Relaxed surfaces of TeGaI (P3m1)

Miller indices refer to the conventional cell with roughly a = 4.2 Å, c = 7.1 Å. A slab's termination, or an adsorbate's site, needn't be the most stable one. Unless it was free, the lattice is the bulk crystal's, which may come from another functional.

A (0001) slab (2 Ga, 2 I and 2 Te atoms), relaxed in r2SCAN+D4 with the first 3 atoms held:
6
Lattice="4.1456 0 0 -2.0728 3.5902 0 0 0 25.0583" pbc="T T F"
I 0 2.393 10.823
Te 0 0 14.235
Ga 0 2.393 15.432
Te 0 0 7.15
Ga 0 2.393 8.351
I 0 2.393 17.902

A (11-20) slab (8 Ga, 8 I and 8 Te atoms), relaxed in r2SCAN+D4 with the first 12 atoms held:
24
Lattice="7.1804 0 0 0 7.0954 0 0 0 28.7895" pbc="T T F"
Te 0 0.677 11.286
Ga 2.393 1.874 11.286
I 2.393 4.36 11.286
Te 3.59 0.677 13.358
Ga 5.984 1.874 13.358
I 5.984 4.36 13.358
Te 0 0.677 15.431
Ga 2.393 1.874 15.431
I 2.393 4.36 15.431
Te 3.59 0.677 17.504
Ga 5.984 1.874 17.504
I 5.984 4.36 17.504
I 2.861 3.977 6.319
Te 7.101 0.711 7.071
Ga 2.04 1.983 7.517
I 6.134 4.354 9.034
Te 3.593 0.707 9.201
Ga 6.028 1.847 9.153
Te 0.003 0.707 19.588
Ga 2.438 1.847 19.637
I 2.544 4.354 19.756
Ga 5.63 1.983 21.273
Te 3.511 0.711 21.719
I 6.451 3.977 22.471

A (11-22) slab (9 Ga, 9 I and 9 Te atoms), relaxed in r2SCAN+D4 with the first 12 atoms held:
27
Lattice="7.1804 0 0 0 8.2177 0 0 0 30.4556" pbc="T T F"
Te 3.59 5.665 12.509
I 2.393 1.673 12.577
Ga 5.984 6.699 13.113
Te 0 4.62 14.299
I 5.984 0.628 14.367
Ga 2.393 5.653 14.903
Te 3.59 3.574 16.089
I 2.393 7.8 16.157
Ga 5.984 4.607 16.692
Te 0 2.528 17.878
I 5.984 6.754 17.946
Ga 2.393 3.562 18.482
Te 7.073 0.657 7.113
Ga 2.019 1.512 8.141
I 2.786 3.859 8.123
Te 3.58 7.811 8.986
Ga 6.015 0.602 9.49
I 6.079 2.82 10.658
Te 7.154 6.73 10.724
Ga 2.355 7.707 11.386
Te 3.714 1.462 19.428
I 2.32 5.591 19.917
Ga 6.08 2.449 20.337
Ga 2.308 0.789 21.485
Te 7.039 0.445 21.665
I 5.845 4.525 21.708
I 3.626 8.047 23.362

A (11-21) slab (8 Ga, 8 I and 8 Te atoms), relaxed in r2SCAN+D4 with the first 9 atoms held:
24
Lattice="7.1804 0 0 3.5902 7.392 0 0 0 29.2401" pbc="T T F"
I 2.393 3.023 12.152
Te 7.18 6.298 13.109
Ga 5.984 0.055 13.444
I 5.984 2.441 14.142
Te 3.59 5.717 15.099
Ga 5.984 6.866 15.434
I 2.393 1.86 16.131
Te 7.18 5.136 17.088
Ga 9.574 6.285 17.424
Te 7.068 0.881 7.101
I 2.835 4.196 7.454
Ga 2.025 1.915 7.943
Te 3.568 0.172 9.145
Ga 5.995 1.283 9.437
I 6.081 3.705 10.098
Te 3.546 6.908 11.108
Ga 2.35 0.612 11.507
I 6.038 1.198 18.346
Te 3.672 4.478 18.918
Ga 6.064 5.61 19.488
I 2.382 0.573 20.361
Ga 9.437 4.682 21.083
Te 7.056 3.944 21.209
I 3.548 5.099 23.15
